Relaxed structures: Mg3Ba on amorphous SiO2

The learned potential PET-MAD made the oxide and the electrode by melting and quenching. DFT then relaxed the atoms toward forces of 0.1 eV/Å.

A periodic stack of oxide and electrode (Ba9Mg27O68Si34), relaxed in r2SCAN:
138
Lattice="10.5 0 0 0 10.5 0 0 0 26.0516" pbc="T T T"
Si 5.461 1.782 0.104
O 1.673 3.649 0.107
O 3.863 8.187 0.109
O 5.042 0.21 0.174
O 4.114 2.651 0.209
O 1.889 6.221 0.36
Si 2.291 7.798 0.353
O 6.467 8.506 0.385
O 8.385 3.856 0.551
O 8.932 9.581 0.6
Si 5.006 9.175 0.701
Si 2.841 3.108 1.069
O 6.54 2.101 1.262
Si 7.83 8.61 1.26
O 8.575 7.168 1.509
Si 7.92 2.813 1.746
O 1.855 8.631 1.674
O 2.265 1.836 1.885
O 9.046 1.655 2.031
O 3.286 4.241 2.133
O 4.787 9.236 2.306
O 7.375 9.098 2.731
Si 8.833 6.713 3.024
O 0.084 9.972 2.951
Si 1.568 9.275 3.146
O 7.595 3.56 3.166
Si 9.784 0.874 3.273
O 9.819 5.405 3.338
Si 5.925 9.445 3.43
Si 2.003 1.669 3.475
Si 3.621 4.139 3.717
O 2.414 0.09 3.763
O 0.444 1.865 3.837
O 6.118 0.491 3.876
O 5.132 3.662 3.913
O 7.45 6.533 3.857
O 9.767 7.633 4.069
O 2.008 8.081 4.177
O 2.758 2.853 4.292
O 3.35 5.613 4.324
O 8.736 0.629 4.452
Si 6.621 3.577 4.492
O 5.536 8.613 4.737
Si 10.213 6.194 4.758
Si 7.242 0.77 5.035
Si 2.535 6.802 5.108
O 6.965 2.306 5.433
O 1.118 5.987 5.461
Si 7.508 6.197 5.468
O 6.728 4.801 5.556
O 9.083 5.834 5.885
O 7.08 10.157 6.192
O 3.203 7.328 6.426
O 6.968 7.366 6.429
Si 6.027 8.825 6.365
Ba 2.899 9.961 6.914
Ba 0.146 4.385 8.035
Ba 4.701 6.709 8.482
Mg 6.458 0.395 8.828
Mg 9.757 0.006 8.983
Mg 4.212 2.621 9.036
Mg 8.713 7.679 9
Mg 1.353 8.412 10.043
Mg 6.816 4.286 10.207
Mg 1.577 1.539 10.394
Mg 3.999 9.892 10.781
Mg 8.846 2.098 10.972
Mg 7.569 9.507 11.334
Mg 5.763 1.616 11.71
Ba 9.754 6.07 11.922
Ba 3.467 4.525 12.246
Mg 10.437 10.166 12.245
Mg 6.385 6.822 12.858
Mg 2.82 0.989 13.162
Mg 0.203 2.652 13.227
Mg 7.323 3.848 13.221
Mg 8.044 0.997 13.667
Mg 5.547 9.677 13.685
Ba 2.408 8.207 14.307
Mg 8.502 8.628 14.316
Mg 5.266 2.014 14.644
Mg 0.829 5.079 15.12
Mg 8.281 5.853 15.208
Mg 10.469 0.231 15.355
Mg 9.045 3.107 15.854
Mg 5.878 7.498 15.998
Mg 6.045 4.2 16.527
Ba 2.395 2.324 16.945
Mg 3.421 5.908 16.966
Ba 7.134 0.39 17.265
Ba 10.253 7.62 17.821
O 3.343 10.027 19.948
O 3.339 2.358 20.089
O 4.674 4.86 20.12
O 7.876 0.663 20.189
O 5.002 7.625 20.261
O 9.987 9.321 20.42
O 5.837 2.552 20.628
Si 4.536 9.138 20.678
O 5.642 10.356 20.725
Si 2.971 0.915 20.777
Si 4.441 3.391 20.793
O 1.36 0.832 20.923
Si 6.548 1.178 21.045
Si 4.942 6.184 21.065
Si 8.617 10.011 21.103
Si 0.414 10.185 21.538
O 7.547 9.044 21.851
O 6.272 5.798 21.99
O 3.674 6.214 22.103
O 9.563 0.327 22.191
O 3.743 0.937 22.226
O 4.01 8.899 22.204
O 3.932 3.667 22.329
O 7.151 1.439 22.527
O 1.177 9.287 22.633
Si 3.654 5.024 23.22
Si 4.135 10.169 23.198
Si 6.94 8.975 23.39
Si 6.328 5.989 23.642
O 5.706 10.056 23.677
O 6.247 7.591 23.754
Si 7.507 2.006 24.003
O 8.479 3.299 23.96
O 2.258 5.044 24.036
O 4.955 5.285 24.191
O 8.315 9.108 24.227
Si 1.448 9.577 24.215
O 2.95 10.222 24.316
O 7.611 5.553 24.552
O 6.083 2.252 24.731
O 0.191 10.416 24.81
O 8.308 1.024 24.998
Si 8.706 4.451 25.098
O 10.238 5.048 25.086
O 1.477 8.231 25.071
Si 9.121 10.161 25.154
Si 1.351 5.039 25.403

A periodic stack of oxide and electrode (Ba9Mg27O68Si34), relaxed in r2SCAN:
138
Lattice="10.5 0 0 0 10.5 0 0 0 26.8735" pbc="T T T"
O 3.113 0.362 0.039
O 0.733 6.174 0.268
O 2.202 4.021 0.724
Si 6.265 8.248 0.941
O 4.825 8.969 0.86
O 7.41 9.363 1.168
Si 3.762 10.107 1.279
O 9.582 7.998 1.364
Si 10.493 6.69 1.628
O 9.589 0.164 1.941
O 1.212 1.818 2.007
O 2.531 9.305 1.972
Si 8.783 9.263 2.021
Si 2.026 3.23 2.142
O 4.494 0.718 2.184
O 9.644 5.435 2.227
O 6.183 7.149 2.168
O 1.071 7.185 2.748
Si 10.32 1.356 2.757
O 9.488 2.769 2.876
O 3.424 2.976 2.918
O 3.625 7.028 2.902
Si 2.373 8.083 3.006
O 1.193 4.156 3.207
Si 10.047 4.252 3.278
Si 5.124 7.448 3.348
Si 4.277 1.679 3.456
O 8.354 8.987 3.542
O 5.246 9.064 3.727
O 5.649 2.263 4.046
O 0.126 0.756 4.232
O 3.38 0.846 4.548
O 2.389 8.745 4.48
O 7.095 4.514 4.631
O 9.688 4.682 4.778
O 5.29 7.059 4.963
O 8.368 6.897 5.052
Si 8.392 8.494 5.077
Si 6.31 3.189 5.25
Si 5.473 8.704 5.325
Si 8.298 5.306 5.432
Si 2.892 10.025 5.363
Si 0.005 0.119 5.731
O 9.706 9.186 5.717
Ba 2.997 4.86 5.763
O 6.981 9.002 5.825
O 7.431 2.272 5.98
O 5.141 3.706 6.221
O 4.275 9.466 6.159
O 1.573 10.409 6.231
O 9.74 1.098 6.732
O 8.244 5.106 6.998
Si 8.217 1.724 7.38
Mg 9.773 4.456 8.108
Ba 6.307 4.166 8.595
Mg 1.534 7.101 8.674
Ba 5.586 9.847 8.998
Mg 2.12 4.204 9.441
Ba 10.389 1.184 9.505
Mg 9.832 6.292 10.581
Mg 3.588 6.562 10.924
Mg 8.347 9.203 11.401
Mg 6.644 6.708 11.457
Mg 1.21 8.878 11.516
Mg 3.271 1.112 11.576
Mg 4.852 3.742 11.908
Mg 6.704 1.324 12.131
Mg 8.222 4.064 12.195
Mg 4.976 9.094 12.938
Mg 9.717 0.721 13.268
Ba 1.404 3.838 13.524
Mg 2.584 7.379 13.916
Ba 9.374 7.299 14.212
Mg 1.977 10.264 14.215
Mg 4.613 1.73 14.508
Ba 5.432 5.622 14.836
Mg 7.151 10.296 14.756
Mg 8.178 2.866 14.965
Mg 4.512 9.107 15.983
Mg 9.833 0.267 16.398
Mg 2.284 1.044 17.006
Mg 8.158 5.349 17.191
Mg 7.397 8.338 17.246
Mg 10.485 3.234 17.318
Mg 3.136 3.979 17.279
Ba 1.346 7.613 17.442
Ba 5.971 1.468 18.077
Mg 5.166 6.289 18.319
O 10.162 3.236 19.444
O 1.922 2.238 20.478
O 5.447 5.861 20.521
O 10.292 0.647 20.646
O 4.495 1.082 20.567
Si 0.32 2.174 20.588
O 7.965 4.358 20.638
Si 9.587 4.242 20.684
O 10.102 8.373 20.715
Si 3.394 2.263 21.088
O 4.073 3.708 21.132
O 10.199 5.718 21.051
Si 6.975 5.54 21.181
O 7.866 6.878 21.318
Si 9.477 7.094 21.533
Si 10.209 9.801 21.537
O 10.205 3.157 21.764
Si 4.715 5.014 21.814
Si 4.414 0.377 22.078
O 3.678 9.435 22.178
O 8.828 9.82 22.426
O 6.206 4.892 22.508
O 1.037 9.701 22.472
O 3.357 1.555 22.577
O 3.624 5.581 22.846
O 5.787 0.443 22.925
O 9.62 7.49 23.136
Si 2.394 9.203 23.186
O 2.301 7.654 23.645
Si 8.686 8.742 23.662
O 7.232 8.065 23.921
O 9.947 1.735 24.054
Si 3.298 6.483 24.165
O 2.701 10.069 24.502
Si 5.889 0.574 24.557
O 4.715 7.161 24.593
O 9.127 9.688 24.932
O 7.366 1.137 24.954
Si 6.012 8.04 24.992
Si 8.974 0.828 25.062
O 4.598 1.43 25.067
O 5.635 9.603 25.179
O 1.897 1.93 25.27
Si 0.334 2.341 25.334
O 2.582 5.59 25.345
Si 3.091 0.853 25.393
O 0.43 3.945 25.651
O 9.802 1.489 26.351
Si 1.504 4.935 26.41
O 6.527 7.476 26.421

A periodic stack of oxide and electrode (Ba9Mg27O68Si34), relaxed in r2SCAN:
138
Lattice="10.5 0 0 0 10.5 0 0 0 26.3819" pbc="T T T"
O 0.445 2.192 0.159
Si 2.701 5.544 0.228
Si 1.238 9.668 0.395
O 1.147 5.662 0.733
Si 0.018 6.848 0.751
O 0.797 8.241 0.957
O 5.778 8.79 1.038
O 3.634 4.745 1.307
Si 3.834 3.115 1.395
O 1.306 0.214 1.619
Si 1.024 1.811 1.636
O 2.402 2.58 1.915
O 9.376 6.797 1.89
O 4.997 2.545 2.354
O 6.57 0.462 2.462
Si 6.208 9.371 2.479
O 10.42 2.218 2.737
O 7.545 8.556 2.935
Si 8.735 7.497 3.212
Si 5.975 1.696 3.371
O 4.854 9.197 3.39
O 7.04 2.691 4.045
O 9.975 8.19 4.039
O 2.9 0.67 4.115
O 8.136 6.286 4.102
Si 10.337 2.824 4.23
O 10.02 4.41 4.207
Si 4.166 10.194 4.482
O 5.327 0.858 4.665
O 1.724 6.778 4.748
O 3.804 3.116 4.861
O 1.225 2.52 4.973
Si 9.035 5.366 5.088
O 4.26 5.767 5.109
Si 2.715 1.93 5.175
O 9.258 2.095 5.204
Si 0.391 7.602 5.256
Si 7.695 2.62 5.628
Si 2.851 6.272 5.79
O 3.759 9.378 5.801
Si 4.121 4.311 5.91
O 8.049 4.366 5.919
O 9.949 6.431 5.951
O 0.998 8.817 6.168
O 2.661 4.822 6.585
O 2.824 1.482 6.696
O 5.191 4.005 7.046
O 2.974 7.327 7.013
Si 2.579 8.973 6.981
Ba 0.337 0.995 7.457
Ba 5.234 1.294 7.728
Mg 7.001 4.607 7.721
Ba 3.844 5.848 9.204
Mg 2.716 9.612 9.703
Mg 9.194 3.812 9.789
Mg 7.587 6.373 10.136
Mg 0.407 6.629 10.507
Mg 5.724 9.109 10.645
Mg 8.004 1.186 10.921
Mg 1.058 1.771 11.165
Mg 6.138 3.865 11.843
Mg 8.939 8.71 11.859
Mg 4.179 1.44 12.051
Mg 2.708 4.765 12.639
Ba 2.345 8.725 13.022
Ba 9.676 4.625 13.257
Mg 6.807 10.228 13.476
Mg 9.689 0.766 13.637
Ba 6.243 6.81 13.967
Mg 1.888 2.191 14.174
Mg 7.168 2.529 14.503
Mg 4.489 3.847 14.847
Mg 9.489 8.421 14.796
Mg 4.476 0.713 15.143
Mg 1.357 10.165 16.146
Ba 1.502 5.796 16.338
Mg 10.036 2.35 16.396
Mg 7.776 0.106 16.559
Mg 7.894 4.65 16.625
Mg 2.652 2.211 17.255
Mg 7.697 7.603 17.272
Mg 5.119 5.664 17.458
Mg 5.619 2.551 17.612
O 9.095 1.127 17.733
Ba 4.519 9.348 18.227
Si 9.308 1.156 19.315
O 10.056 2.581 19.706
O 10.341 10.45 19.794
Si 6.324 1.525 20.028
O 0.193 7.674 20.034
O 7.94 1.118 20.204
O 0.735 4.975 20.277
O 5.544 0.046 20.492
Ba 3.886 4.146 20.469
Si 10.435 9.155 20.735
Si 10.474 3.598 20.836
Si 0.721 6.459 20.978
O 8.989 9.037 21.428
O 5.967 2.422 21.523
O 2.242 6.853 21.474
O 3.885 8.918 21.72
O 9.231 4.088 21.79
O 1.21 9.249 21.789
O 1.086 2.922 21.86
Si 5.196 9.861 21.916
Si 2.471 8.307 22.233
O 10.32 6.365 22.327
O 6.472 8.962 22.379
Si 8.05 9.224 22.699
O 4.846 0.558 22.973
Si 5.517 2.055 23.038
Si 9.602 5.086 23.036
O 8.184 0.212 23.312
Si 0.869 2.852 23.481
O 4.521 3.249 23.566
O 2.526 8.061 23.832
O 8.599 8.205 23.805
O 10.399 1.665 23.945
O 0.203 4.275 23.926
O 8.358 5.603 23.929
O 6.6 2.002 24.233
O 2.24 2.479 24.22
Si 7.526 0.768 24.686
Si 3.488 3.283 24.838
Si 8.425 6.983 24.814
O 4.852 8.478 24.941
O 2.923 4.755 25.192
Si 3.293 8.269 25.251
O 6.822 10.026 25.411
Si 10.167 1.235 25.487
O 8.587 1.354 25.741
O 9.748 6.834 25.716
O 7.101 7.321 25.683
O 0.142 10.205 25.706
Si 6.161 8.641 25.871
O 2.663 9.547 26.017
O 4.068 2.632 26.211
O 3.198 7.031 26.277

A periodic stack of oxide and electrode (Ba9Mg27O68Si34), relaxed in r2SCAN:
138
Lattice="10.5 0 0 0 10.5 0 0 0 25.7966" pbc="T T T"
Si 2.122 2.243 0.097
O 6.75 4.98 0.42
O 4.045 8.725 0.363
Si 8.061 4.026 0.471
O 0.781 2.861 0.785
Si 5.258 5.375 0.917
O 9.399 4.79 0.985
O 3.34 2.223 1.138
O 8.672 8.639 1.069
O 7.841 2.806 1.51
O 1.435 5.284 1.536
Si 0.263 4.165 1.58
O 5.215 6.785 1.726
Si 4.165 8.016 1.842
O 4.776 4.244 1.955
O 2.704 7.473 2.248
O 5.639 1.761 2.333
Si 4.34 2.73 2.288
Si 9.586 8.583 2.394
O 0.055 7.298 2.481
O 0.023 9.898 2.455
Si 1.471 6.523 2.583
Si 7.112 2.222 2.824
O 4.64 9.066 2.966
O 0.011 3.859 3.173
O 1.494 1.361 3.427
O 8.033 1.033 3.463
O 8.583 8.618 3.672
O 3.651 2.747 3.752
Si 0.766 10.46 3.76
O 6.909 3.319 4.021
O 1.578 5.805 4.054
O 8.009 6.049 4.09
O 1.75 9.396 4.432
Si 0.707 4.501 4.486
Si 5.063 9.175 4.531
Si 2.437 2.067 4.558
Si 7.745 7.597 4.577
O 6.232 8.053 4.783
O 5.595 0.157 4.869
O 10.165 0.254 4.935
Si 8.712 0.91 4.945
O 1.592 3.341 5.241
O 8.796 2.421 5.559
Si 7.324 3.158 5.59
O 10.099 5.011 5.575
Si 8.604 5.643 5.587
O 3.893 8.872 5.611
O 2.802 0.958 5.663
Si 2.467 9.755 5.948
O 7.854 0.045 6.018
O 8.478 7.239 6.064
Si 6.274 0.533 6.333
O 7.558 4.612 6.263
O 6.306 2.187 6.37
O 5.697 10.3 7.574
Ba 9.972 8.991 7.728
Ba 0.914 3.506 8.116
Ba 4.52 8.436 8.503
Mg 9.037 5.665 9.894
Mg 1.761 0.246 10.044
Mg 1.393 6.942 10.245
Mg 6.733 3.301 10.256
Mg 9.343 1.252 10.386
Mg 3.686 2.334 11.07
Mg 7.79 8.512 11.085
Mg 3.94 5.343 11.442
Mg 1.126 4.258 11.855
Mg 0.062 9.183 11.929
Mg 6.867 5.745 12.084
Mg 8.873 3.493 12.505
Mg 9.733 6.431 12.82
Mg 8.152 0.393 13.167
Mg 0.551 1.518 13.19
Mg 6.028 3.027 13.49
Ba 4.082 9.846 13.471
Mg 2.073 6.55 13.743
Mg 3.108 3.369 13.998
Mg 7.543 8.021 14.212
Mg 4.959 5.903 14.371
Mg 0.346 4.298 14.869
Mg 7.855 5.119 14.861
Mg 10.386 9.142 14.986
Mg 8.725 2.303 15.521
Mg 7.564 10.274 16.321
Mg 2.943 5.194 16.566
Mg 2.47 8.194 16.584
Ba 5.904 7.271 17.65
Ba 4.621 2.206 17.728
Ba 0.727 0.579 18.248
Ba 9.962 5.814 18.306
O 7.458 5.515 18.696
Si 4.009 5.224 19.127
O 2.344 2.297 19.239
O 5.37 3.993 19.532
Si 6.907 4.505 19.802
O 7.994 3.224 19.897
O 0.132 3.624 20.082
O 2.599 4.806 20.071
Si 1.82 3.384 20.266
O 9.756 1.22 20.683
Si 9.332 2.8 20.717
O 1.466 10.232 20.692
Ba 2.973 8.032 20.848
O 9.043 6.762 20.96
Si 10.375 7.777 21.069
O 6.902 5.246 21.276
Si 0.168 0.094 21.532
O 9.767 9.228 21.698
O 1.899 2.996 21.87
Si 7.887 6.291 21.991
O 9.017 3.148 22.255
O 0.703 7.155 22.47
O 7.091 7.64 22.455
O 0.464 0.71 23.038
O 2.86 5.069 23.13
Si 1.847 3.793 23.262
O 8.575 5.57 23.27
Si 9.233 4.107 23.519
O 0.342 4.237 23.701
O 5.353 9.416 23.668
O 3.781 7.399 23.766
Si 6.752 8.508 23.754
Si 0.8 7.569 24.029
O 1.524 9.035 24.073
Si 3.143 6.03 24.385
O 7.918 9.399 24.361
Si 0.875 10.48 24.421
O 2.483 3.051 24.548
Si 4.685 8.345 24.732
O 8.455 3.475 24.795
O 9.869 7.696 24.761
O 1.696 6.539 24.915
O 6.119 7.555 24.944
O 1.913 0.742 25.371
Si 9.114 8.997 25.354
O 10.077 10.274 25.359
O 4.151 5.461 25.509

A periodic stack of oxide and electrode (Ba9Mg27O68Si34), relaxed in r2SCAN:
138
Lattice="10.5 0 0 0 10.5 0 0 0 26.2221" pbc="T T T"
O 9.65 5.97 0.057
Si 0.46 0.361 0.23
O 5.536 4.413 0.336
O 7.711 9.334 0.73
Si 0.554 5.979 0.799
O 1.073 1.721 0.924
Si 0.202 3.107 0.994
O 4.417 8.398 0.997
O 0.964 4.492 1.329
O 0.597 9.614 1.26
Si 5.398 5.27 1.677
O 3.928 5.973 1.77
O 6.682 6.332 1.798
O 0.367 7.051 2.013
O 9.553 2.976 2.149
O 6.161 0.357 2.164
Si 7.498 9.903 2.208
Si 3.862 7.55 2.252
Si 0.9 8.523 2.416
O 8.861 0.19 2.687
O 2.468 8.242 2.678
O 5.844 4.589 3.146
Si 7.1 5.721 3.275
O 8.572 5.092 3.352
O 7.184 8.809 3.373
Si 5.514 0.631 3.618
Si 9.345 3.698 3.586
O 4.738 7.48 3.599
O 4.327 1.707 3.683
O 0.222 9.164 3.776
Si 9.936 0.106 3.903
O 0.571 1.277 4.035
O 0.262 3.895 4.345
Si 6.013 8.211 4.398
O 5.01 9.771 4.387
O 6.715 1.09 4.55
O 8.512 2.814 4.646
O 6.836 6.655 4.556
O 2.503 2.971 5.039
Si 0.91 2.571 5.064
Si 3.748 1.954 5.2
O 9.075 0.255 5.304
Si 7.976 1.494 5.407
O 3.276 0.55 5.831
Ba 4.67 5.482 5.876
O 5.721 8.306 6.016
O 4.924 2.636 6.114
Si 4.502 9.631 6.28
O 0.418 2.165 6.522
O 7.501 1.875 6.906
O 5.506 0.224 7.12
Ba 1.23 10.159 7.087
Si 5.806 1.867 7.432
Ba 9.574 3.011 8.595
Mg 5.728 4.195 9.225
Mg 2.815 5.311 9.481
Mg 3.505 2.11 9.63
Ba 4.822 8.902 9.636
Mg 0.05 6.288 10.698
Mg 1.219 0.559 10.832
Mg 6.509 1.709 11.14
Mg 8.656 9.963 11.258
Mg 1.575 3.47 11.738
Mg 7.683 4.689 11.767
Mg 4.603 4.183 12.093
Mg 9.351 2.245 12.437
Mg 3.915 1.241 12.658
Mg 2.488 6.354 12.707
Mg 0.526 8.715 12.769
Mg 8.228 7.478 13.239
Mg 10.205 5.082 13.51
Mg 1.205 1.157 13.842
Mg 6.233 9.962 13.81
Mg 6.704 2.608 14.121
Mg 3.038 9.091 14.413
Mg 5.045 6.604 14.646
Mg 9.163 10.352 14.782
Mg 2.656 3.837 14.896
Mg 7.729 5.221 15.434
Mg 9.878 2.966 15.68
Mg 7.553 8.18 16.37
Mg 4.855 9.236 16.814
Ba 0.657 6.734 16.868
Ba 1.684 1.033 17.652
Ba 7.527 1.401 17.943
Si 9.909 3.839 18.387
Ba 4.465 5.603 18.507
O 2.032 6.692 18.973
O 0.655 2.93 19.287
O 8.407 3.567 19.269
O 6.727 5.678 19.833
Si 7.69 4.538 20.429
Ba 6.929 8.283 20.406
O 1.863 0.923 20.516
Si 1.892 6.962 20.537
Si 9.345 0.392 20.822
Si 0.948 2.345 20.784
O 2.26 8.576 20.786
O 3.03 5.862 21.167
O 8.95 5.029 21.317
O 0.542 6.595 21.338
Si 1.599 9.971 21.35
O 10.075 1.815 21.423
O 6.753 3.561 21.382
O 0.004 9.794 21.38
O 1.721 3.482 21.662
O 8.583 7.587 21.834
O 8.031 0.172 21.877
Si 9.563 6.372 22.014
O 4.224 3.668 22.132
Si 2.848 4.554 22.164
Si 5.729 3.183 22.572
O 2.297 10.248 22.787
O 6.037 1.591 22.864
Si 7.476 0.876 23.218
O 2.448 5.228 23.608
O 9.755 6.003 23.617
O 8.563 1.959 23.781
O 1.836 7.927 23.926
O 5.9 3.885 24.006
Si 2.235 9.496 24.207
O 7.331 10.301 24.422
Si 2.45 6.544 24.563
Si 8.872 6.354 24.923
O 8.593 7.955 24.927
O 3.684 9.485 24.94
O 3.981 6.872 24.986
O 7.519 5.48 25.068
O 1.214 10.354 25.122
O 6.058 8.271 25.197
Si 8.867 2.186 25.349
Si 6.651 4.163 25.393
Si 7.468 9.007 25.382
Si 4.529 8.268 25.602
O 10.045 3.24 25.724
O 7.498 2.866 25.921
O 9.429 0.792 26.032
O 1.702 6.38 25.979

A periodic stack of oxide and electrode (Ba9Mg27O68Si34), relaxed in r2SCAN:
138
Lattice="10.5 0 0 0 10.5 0 0 0 24.5997" pbc="T T T"
Si 6.532 5.413 0.46
Si 3.745 6.4 0.554
O 8.976 3.134 0.718
O 5.35 10.056 0.682
Si 4.043 0.544 0.766
O 2.889 5.025 0.784
O 7.938 10.358 0.923
O 0.577 6.088 1.038
O 5.247 6.153 1.027
Si 0.228 7.668 1.019
O 9.11 7.721 1.133
O 2.778 10.113 1.142
O 0.837 3.442 1.637
Si 1.512 4.931 1.647
O 7.681 5.405 1.603
O 3.221 7.53 1.562
O 4.055 1.733 1.874
Si 9.855 2.854 2.07
Si 2.578 8.87 2.148
Si 8.326 6.761 2.185
O 0.976 8.533 2.198
O 9.794 1.203 2.337
Si 8.295 0.493 2.379
O 7.333 1.758 2.662
O 5.58 3.71 2.899
O 7.129 7.596 2.87
Si 4.38 2.618 3.171
O 1.81 5.271 3.204
O 9.483 6.419 3.253
O 9.297 3.574 3.388
O 3.278 9.333 3.543
O 8.064 9.924 3.601
Si 6.65 2.743 3.739
O 3.084 3.127 3.978
Si 7.297 8.566 4.15
O 5.327 1.798 4.266
Si 1.971 4.262 4.454
O 5.787 8.808 4.727
Si 9.583 6.669 4.834
O 0.725 3.372 4.901
Si 4.123 8.944 4.935
O 7.447 3.293 4.994
Si 9.3 3.541 5.125
O 8.371 7.789 5.173
O 0.563 7.174 5.281
Ba 1.51 0.807 5.395
O 3.395 7.546 5.364
O 9.26 5.244 5.563
O 2.392 5.202 5.731
O 3.847 10.113 5.988
Si 2.036 6.885 6.146
Ba 5.461 1.523 6.895
Mg 2.31 4.352 7.641
Mg 9.412 2.309 7.671
Ba 9.114 6.346 8.222
Mg 0.065 10.072 8.739
Ba 3.391 8.19 8.903
Mg 2.293 1.749 9.106
Mg 7.78 0.099 9.65
Mg 7.28 3.295 9.889
Mg 4.363 4.357 9.915
Mg 1.35 5.02 10.509
Mg 10.219 2.211 10.712
Mg 5.04 1.37 10.821
Mg 6.475 6.326 11.12
Mg 8.92 4.707 11.935
Mg 2.714 2.819 12.048
Mg 6.024 9.181 12.033
Ba 9.867 8.452 12.192
Mg 2.876 10.072 12.33
Mg 7.83 1.579 12.525
Mg 3.754 6.373 12.585
Mg 5.723 3.833 12.801
Mg 0.908 5.034 13.643
Mg 0.396 1.646 13.761
Mg 5.032 1.116 14.014
Mg 6.735 6.405 14.325
Mg 4.776 8.706 14.738
Mg 8.635 3.721 14.783
Mg 3.049 3.363 14.976
Mg 1.664 8.712 15.205
Mg 3.457 6.213 15.844
Ba 8.329 10.277 16.317
Ba 5.903 3.374 17.11
Ba 10.322 6.115 17.479
O 7.018 1.088 18.129
Ba 5.018 9.168 18.449
O 9.337 1.98 18.988
Si 8.078 8.088 19.164
O 1.681 2.149 19.26
Si 7.752 1.653 19.431
O 6.616 7.091 19.378
O 4.393 2.767 19.629
O 6.987 3.104 19.751
Si 0.148 2.24 19.892
O 1.301 6.017 19.852
Si 2.945 2.392 20.294
Si 5.607 3.452 20.535
O 0.005 3.774 20.486
O 5.392 5.046 20.463
O 8.019 8.79 20.729
O 5.584 9.933 20.653
O 7.758 0.861 20.836
Si 6.331 6.348 20.782
Si 1.243 4.713 20.934
O 0.17 1.135 21.038
O 2.52 3.741 21.111
O 3.118 7.456 21.087
O 3.212 1.125 21.246
Si 1.572 7.035 21.164
Si 7.019 9.947 21.314
O 7.702 5.759 21.439
O 0.706 8.337 21.515
O 5.558 7.324 21.83
O 5.511 2.898 22.045
O 1.25 5.766 22.184
Si 4.11 7.815 22.338
Si 0.181 0.854 22.615
Si 3.16 0.338 22.665
O 3.828 9.367 22.686
O 7.957 2.95 22.844
O 9.163 7.462 22.806
Si 8.404 6.077 22.868
Si 10.285 8.576 22.859
O 9.704 10.094 22.903
O 1.601 0.253 23.038
O 6.955 9.853 22.992
O 10.417 2.281 23.338
Si 6.44 2.854 23.373
O 9.429 4.898 23.357
O 3.692 6.917 23.622
Si 9.244 3.329 23.738
O 3.797 1.184 23.89
O 7.185 6.299 23.89
O 0.669 8.297 24.194
O 6.382 1.551 24.263
O 6.067 4.028 24.402
Si 6.708 10.49 24.454
